Relaxed structures: P-3m1 MgBe2N2(0001) on P43212 ZnP2(001)

10 cells of MgBe2N2(0001) on 3 of ZnP2(001), with [1-100] along [100]; the film is strained by +2.9% and −1.0% in the plane and −0.1% along its normal. The learned potential PET-MAD placed the film on the substrate, for up to three pairs of terminations. DFT then relaxed up to 6 Å on each side of the interface, with the rest of the substrate held and the rest of the film rigid, and the same atoms of each slab alone.

The interface (80 Be, 40 Mg, 80 N, 48 P and 24 Zn atoms), relaxed in r2SCAN+rVV10:
272
Lattice="5.0366 0 0 0 15.1099 0 0 0 50.4" pbc="T T F"
P 3.63 1.012 6.537
P 3.63 6.048 6.537
P 3.63 11.085 6.537
Zn 2.032 4.403 6.945
Zn 2.032 9.44 6.945
Zn 2.032 14.476 6.945
P 0.034 0.035 7.932
P 2.632 2.392 7.887
P 0.034 5.072 7.932
P 2.632 7.429 7.887
P 0.034 10.109 7.932
P 2.632 12.465 7.887
P 0.971 1.59 9.13
P 0.971 6.626 9.13
P 0.971 11.663 9.13
Zn 4.339 3.268 9.277
Zn 4.339 8.305 9.277
Zn 4.339 13.342 9.277
Zn 1.743 0.682 11.129
Zn 1.743 5.718 11.129
Zn 1.743 10.755 11.129
P 3.431 4.037 11.283
P 3.431 9.074 11.283
P 3.431 14.111 11.283
P 2.56 2.422 12.512
P 4.995 4.94 12.477
P 2.56 7.459 12.512
P 4.995 9.977 12.477
P 2.56 12.495 12.512
P 4.995 15.014 12.477
P 4.124 1.519 13.706
P 4.124 6.556 13.706
P 4.124 11.592 13.706
Zn 0.775 3.2 13.86
Zn 0.775 8.237 13.86
Zn 0.775 13.273 13.86
Zn 3.2 0.775 15.721
Zn 3.2 5.812 15.721
Zn 3.2 10.848 15.721
P 1.519 4.124 15.875
P 1.519 9.161 15.875
P 1.519 14.197 15.875
P 2.422 2.56 17.069
P 4.94 4.995 17.104
P 2.422 7.597 17.069
P 4.94 10.032 17.104
P 2.422 12.633 17.069
P 4.94 15.068 17.104
P 4.034 3.437 18.295
P 4.021 8.485 18.338
P 4.068 13.456 18.259
Zn 0.656 1.766 18.377
Zn 0.681 6.793 18.471
Zn 0.725 11.786 18.496
Zn 3.242 14.313 20.212
P 1.623 0.918 20.267
Zn 3.271 4.392 20.275
Zn 3.28 9.401 20.41
P 1.603 6.064 20.515
P 1.587 11.104 20.588
P 0.04 15.101 21.383
P 2.42 2.557 21.514
P 0.045 5.055 21.662
P 2.482 7.634 21.835
P 5.028 10.219 21.789
P 2.496 12.748 21.809
Zn 4.336 1.849 22.5
P 0.961 3.403 22.805
P 0.859 8.549 22.945
P 0.972 13.87 22.892
Zn 4.338 6.705 23.148
Zn 4.377 12.101 23.183
Be 0.987 3.09 25.055
Be 0.996 9.089 25.066
Be 1.003 15.096 25.062
Be 3.456 1.542 25.191
Be 3.456 4.556 25.155
Be 1.042 6.088 25.195
Be 3.434 7.662 25.222
Be 3.452 10.547 25.196
Be 1.05 12.101 25.197
Be 3.46 13.666 25.186
N 4.332 6.119 25.261
N 4.333 12.094 25.34
N 4.327 0.026 25.506
N 1.815 1.531 25.525
N 4.309 3.072 25.536
N 1.83 4.616 25.628
N 4.303 9.107 25.597
N 1.821 10.62 25.591
N 1.824 7.564 25.656
N 1.846 13.585 25.664
Mg 0.173 1.544 26.921
Mg 2.665 0.034 26.981
Mg 2.665 3.058 26.967
Mg 0.183 4.51 26.983
Mg 2.654 6.079 27.013
Mg 0.174 7.639 26.982
Mg 2.656 9.103 27.009
Mg 0.172 10.565 26.97
Mg 2.669 12.114 27.007
Mg 0.187 13.671 26.987
N 1.021 0.035 28.385
N 3.541 1.542 28.379
N 1.022 3.052 28.383
N 3.545 4.572 28.374
N 1.01 6.077 28.387
N 3.543 7.583 28.384
N 1.018 9.101 28.397
N 3.54 10.615 28.383
N 1.014 12.117 28.384
N 3.548 13.626 28.378
Be 4.379 0.043 28.857
Be 1.855 1.544 28.856
Be 4.376 3.042 28.855
Be 1.857 4.562 28.862
Be 4.382 6.075 28.86
Be 1.854 7.585 28.868
Be 4.375 9.1 28.869
Be 1.852 10.613 28.869
Be 4.382 12.12 28.861
Be 1.86 13.633 28.861
Be 1.027 0.032 30.147
Be 3.545 1.543 30.147
Be 1.027 3.054 30.147
Be 3.545 4.565 30.147
Be 1.027 6.076 30.147
Be 3.545 7.587 30.147
Be 1.027 9.098 30.147
Be 3.545 10.609 30.147
Be 1.027 12.12 30.147
Be 3.545 13.631 30.147
N 4.382 0.033 30.629
N 1.864 1.544 30.629
N 4.382 3.055 30.629
N 1.864 4.566 30.629
N 4.382 6.077 30.629
N 1.864 7.588 30.629
N 4.382 9.098 30.629
N 1.864 10.61 30.629
N 4.382 12.12 30.629
N 1.864 13.632 30.629
Mg 2.708 0.032 32.025
Mg 0.19 1.543 32.025
Mg 2.708 3.054 32.025
Mg 0.19 4.565 32.025
Mg 2.708 6.076 32.025
Mg 0.19 7.587 32.025
Mg 2.708 9.098 32.025
Mg 0.19 10.609 32.025
Mg 2.708 12.12 32.025
Mg 0.19 13.631 32.025
N 1.033 0.032 33.421
N 3.552 1.543 33.421
N 1.033 3.054 33.421
N 3.552 4.565 33.421
N 1.033 6.076 33.421
N 3.552 7.587 33.421
N 1.033 9.098 33.421
N 3.552 10.609 33.421
N 1.033 12.12 33.421
N 3.552 13.631 33.421
Be 4.388 0.033 33.902
Be 1.87 1.544 33.902
Be 4.388 3.055 33.902
Be 1.87 4.566 33.902
Be 4.388 6.077 33.902
Be 1.87 7.588 33.902
Be 4.388 9.099 33.902
Be 1.87 10.61 33.902
Be 4.388 12.121 33.902
Be 1.87 13.632 33.902
Be 1.027 0.032 35.194
Be 3.545 1.543 35.194
Be 1.027 3.054 35.194
Be 3.545 4.565 35.194
Be 1.027 6.076 35.194
Be 3.545 7.587 35.194
Be 1.027 9.098 35.194
Be 3.545 10.609 35.194
Be 1.027 12.12 35.194
Be 3.545 13.631 35.194
N 4.382 0.033 35.676
N 1.864 1.544 35.676
N 4.382 3.055 35.676
N 1.864 4.566 35.676
N 4.382 6.077 35.676
N 1.864 7.588 35.676
N 4.382 9.098 35.676
N 1.864 10.61 35.676
N 4.382 12.12 35.676
N 1.864 13.632 35.676
Mg 2.708 0.032 37.072
Mg 0.19 1.543 37.072
Mg 2.708 3.054 37.072
Mg 0.19 4.565 37.072
Mg 2.708 6.076 37.072
Mg 0.19 7.587 37.072
Mg 2.708 9.098 37.072
Mg 0.19 10.609 37.072
Mg 2.708 12.12 37.072
Mg 0.19 13.631 37.072
N 1.033 0.032 38.468
N 3.552 1.543 38.468
N 1.033 3.054 38.468
N 3.552 4.565 38.468
N 1.033 6.076 38.468
N 3.552 7.587 38.468
N 1.033 9.098 38.468
N 3.552 10.609 38.468
N 1.033 12.12 38.468
N 3.552 13.631 38.468
Be 4.388 0.033 38.949
Be 1.87 1.544 38.949
Be 4.388 3.055 38.949
Be 1.87 4.566 38.949
Be 4.388 6.077 38.949
Be 1.87 7.588 38.949
Be 4.388 9.099 38.949
Be 1.87 10.61 38.949
Be 4.388 12.121 38.949
Be 1.87 13.632 38.949
Be 1.036 0.034 40.231
Be 3.555 1.545 40.231
Be 1.036 3.056 40.231
Be 3.555 4.567 40.231
Be 1.036 6.078 40.231
Be 3.555 7.589 40.231
Be 1.036 9.1 40.231
Be 3.555 10.611 40.231
Be 1.036 12.122 40.231
Be 3.555 13.633 40.231
N 4.393 0.033 40.703
N 1.874 1.544 40.703
N 4.393 3.055 40.703
N 1.874 4.566 40.703
N 4.393 6.077 40.703
N 1.874 7.588 40.703
N 4.393 9.099 40.703
N 1.874 10.61 40.703
N 4.393 12.121 40.703
N 1.874 13.632 40.703
Mg 2.733 0.034 42.105
Mg 0.215 1.545 42.105
Mg 2.733 3.055 42.105
Mg 0.215 4.566 42.105
Mg 2.733 6.078 42.105
Mg 0.215 7.589 42.105
Mg 2.733 9.1 42.105
Mg 0.215 10.61 42.105
Mg 2.733 12.121 42.105
Mg 0.215 13.632 42.105
N 1.081 0.031 43.552
N 3.6 1.542 43.552
N 1.081 3.053 43.552
N 3.6 4.564 43.552
N 1.081 6.075 43.552
N 3.6 7.586 43.552
N 1.081 9.097 43.552
N 3.6 10.608 43.552
N 1.081 12.119 43.552
N 3.6 13.63 43.552
Be 4.443 0.032 43.896
Be 1.925 1.543 43.896
Be 4.443 3.054 43.896
Be 1.925 4.565 43.896
Be 4.443 6.076 43.896
Be 1.925 7.587 43.896
Be 4.443 9.098 43.896
Be 1.925 10.609 43.896
Be 4.443 12.12 43.896
Be 1.925 13.631 43.896

The strained slab of P-3m1 MgBe2N2(0001) alone (80 Be, 40 Mg and 80 N atoms), relaxed in r2SCAN+rVV10:
200
Lattice="5.0366 0 0 0 15.1099 0 0 0 32" pbc="T T F"
Be 0.969 0.031 6.64
Be 3.487 1.542 6.64
Be 0.969 3.053 6.64
Be 3.487 4.564 6.64
Be 0.969 6.075 6.64
Be 3.487 7.586 6.64
Be 0.969 9.097 6.64
Be 3.487 10.608 6.64
Be 0.969 12.119 6.64
Be 3.488 13.63 6.64
N 4.331 0.031 6.983
N 1.813 1.542 6.983
N 4.331 3.053 6.983
N 1.812 4.564 6.983
N 4.332 6.075 6.983
N 1.813 7.586 6.983
N 4.331 9.097 6.983
N 1.812 10.608 6.983
N 4.332 12.118 6.983
N 1.813 13.63 6.983
Mg 2.68 0.031 8.433
Mg 0.161 1.542 8.432
Mg 2.679 3.053 8.433
Mg 0.161 4.564 8.433
Mg 2.679 6.075 8.433
Mg 0.161 7.586 8.432
Mg 2.679 9.097 8.433
Mg 0.161 10.608 8.433
Mg 2.68 12.119 8.432
Mg 0.162 13.63 8.433
N 1.021 0.032 9.835
N 3.539 1.542 9.835
N 1.021 3.053 9.835
N 3.539 4.564 9.835
N 1.021 6.076 9.835
N 3.54 7.587 9.835
N 1.021 9.097 9.835
N 3.539 10.609 9.835
N 1.021 12.119 9.835
N 3.539 13.63 9.835
Be 4.377 0.032 10.314
Be 1.858 1.543 10.314
Be 4.377 3.054 10.314
Be 1.858 4.564 10.314
Be 4.377 6.075 10.314
Be 1.859 7.587 10.314
Be 4.377 9.098 10.314
Be 1.859 10.608 10.314
Be 4.377 12.12 10.314
Be 1.858 13.631 10.314
Be 1.027 0.032 11.598
Be 3.546 1.543 11.598
Be 1.027 3.054 11.598
Be 3.546 4.565 11.598
Be 1.027 6.075 11.598
Be 3.546 7.587 11.598
Be 1.027 9.098 11.598
Be 3.546 10.609 11.598
Be 1.027 12.12 11.598
Be 3.546 13.631 11.598
N 4.383 0.032 12.08
N 1.864 1.543 12.08
N 4.383 3.054 12.08
N 1.864 4.565 12.08
N 4.383 6.076 12.08
N 1.864 7.587 12.08
N 4.383 9.098 12.08
N 1.864 10.609 12.08
N 4.383 12.12 12.08
N 1.864 13.631 12.08
Mg 2.708 0.032 13.476
Mg 0.19 1.543 13.476
Mg 2.708 3.054 13.476
Mg 0.19 4.565 13.476
Mg 2.708 6.076 13.476
Mg 0.19 7.587 13.476
Mg 2.708 9.098 13.476
Mg 0.19 10.609 13.476
Mg 2.708 12.12 13.476
Mg 0.19 13.631 13.476
N 1.034 0.032 14.872
N 3.552 1.543 14.872
N 1.034 3.054 14.872
N 3.552 4.565 14.872
N 1.034 6.076 14.872
N 3.552 7.587 14.872
N 1.034 9.098 14.872
N 3.552 10.609 14.872
N 1.034 12.12 14.872
N 3.552 13.631 14.872
Be 4.388 0.032 15.353
Be 1.87 1.543 15.353
Be 4.388 3.054 15.353
Be 1.87 4.565 15.353
Be 4.388 6.076 15.353
Be 1.87 7.587 15.353
Be 4.388 9.098 15.353
Be 1.87 10.609 15.353
Be 4.388 12.12 15.353
Be 1.87 13.631 15.353
Be 1.027 0.032 16.645
Be 3.546 1.543 16.645
Be 1.027 3.054 16.645
Be 3.546 4.565 16.645
Be 1.027 6.075 16.645
Be 3.546 7.587 16.645
Be 1.027 9.098 16.645
Be 3.546 10.609 16.645
Be 1.027 12.12 16.645
Be 3.546 13.631 16.645
N 4.383 0.032 17.127
N 1.864 1.543 17.127
N 4.383 3.054 17.127
N 1.864 4.565 17.127
N 4.383 6.076 17.127
N 1.864 7.587 17.127
N 4.383 9.098 17.127
N 1.864 10.609 17.127
N 4.383 12.12 17.127
N 1.864 13.631 17.127
Mg 2.708 0.032 18.523
Mg 0.19 1.543 18.523
Mg 2.708 3.054 18.523
Mg 0.19 4.565 18.523
Mg 2.708 6.076 18.523
Mg 0.19 7.587 18.523
Mg 2.708 9.098 18.523
Mg 0.19 10.609 18.523
Mg 2.708 12.12 18.523
Mg 0.19 13.631 18.523
N 1.034 0.032 19.919
N 3.552 1.543 19.919
N 1.034 3.054 19.919
N 3.552 4.565 19.919
N 1.034 6.076 19.919
N 3.552 7.587 19.919
N 1.034 9.098 19.919
N 3.552 10.609 19.919
N 1.034 12.12 19.919
N 3.552 13.631 19.919
Be 4.388 0.032 20.4
Be 1.87 1.543 20.4
Be 4.388 3.054 20.4
Be 1.87 4.565 20.4
Be 4.388 6.076 20.4
Be 1.87 7.587 20.4
Be 4.388 9.098 20.4
Be 1.87 10.609 20.4
Be 4.388 12.12 20.4
Be 1.87 13.631 20.4
Be 1.037 0.033 21.682
Be 3.555 1.544 21.682
Be 1.037 3.055 21.682
Be 3.555 4.566 21.682
Be 1.037 6.077 21.682
Be 3.555 7.588 21.682
Be 1.037 9.099 21.682
Be 3.555 10.61 21.682
Be 1.037 12.121 21.682
Be 3.555 13.632 21.682
N 4.393 0.033 22.154
N 1.875 1.544 22.154
N 4.393 3.055 22.154
N 1.875 4.566 22.154
N 4.393 6.077 22.154
N 1.875 7.588 22.154
N 4.393 9.099 22.154
N 1.875 10.61 22.154
N 4.393 12.121 22.154
N 1.875 13.632 22.154
Mg 2.734 0.033 23.556
Mg 0.216 1.544 23.556
Mg 2.734 3.055 23.556
Mg 0.216 4.566 23.556
Mg 2.734 6.077 23.556
Mg 0.216 7.588 23.556
Mg 2.734 9.099 23.556
Mg 0.216 10.61 23.556
Mg 2.734 12.121 23.556
Mg 0.216 13.632 23.556
N 1.082 0.031 25.003
N 3.6 1.542 25.003
N 1.082 3.053 25.003
N 3.6 4.564 25.003
N 1.082 6.075 25.003
N 3.6 7.586 25.003
N 1.082 9.097 25.003
N 3.6 10.608 25.003
N 1.082 12.119 25.003
N 3.6 13.63 25.003
Be 4.444 0.032 25.347
Be 1.925 1.542 25.347
Be 4.444 3.054 25.347
Be 1.925 4.564 25.347
Be 4.444 6.075 25.347
Be 1.925 7.586 25.347
Be 4.444 9.097 25.347
Be 1.925 10.608 25.347
Be 4.444 12.119 25.347
Be 1.925 13.63 25.347
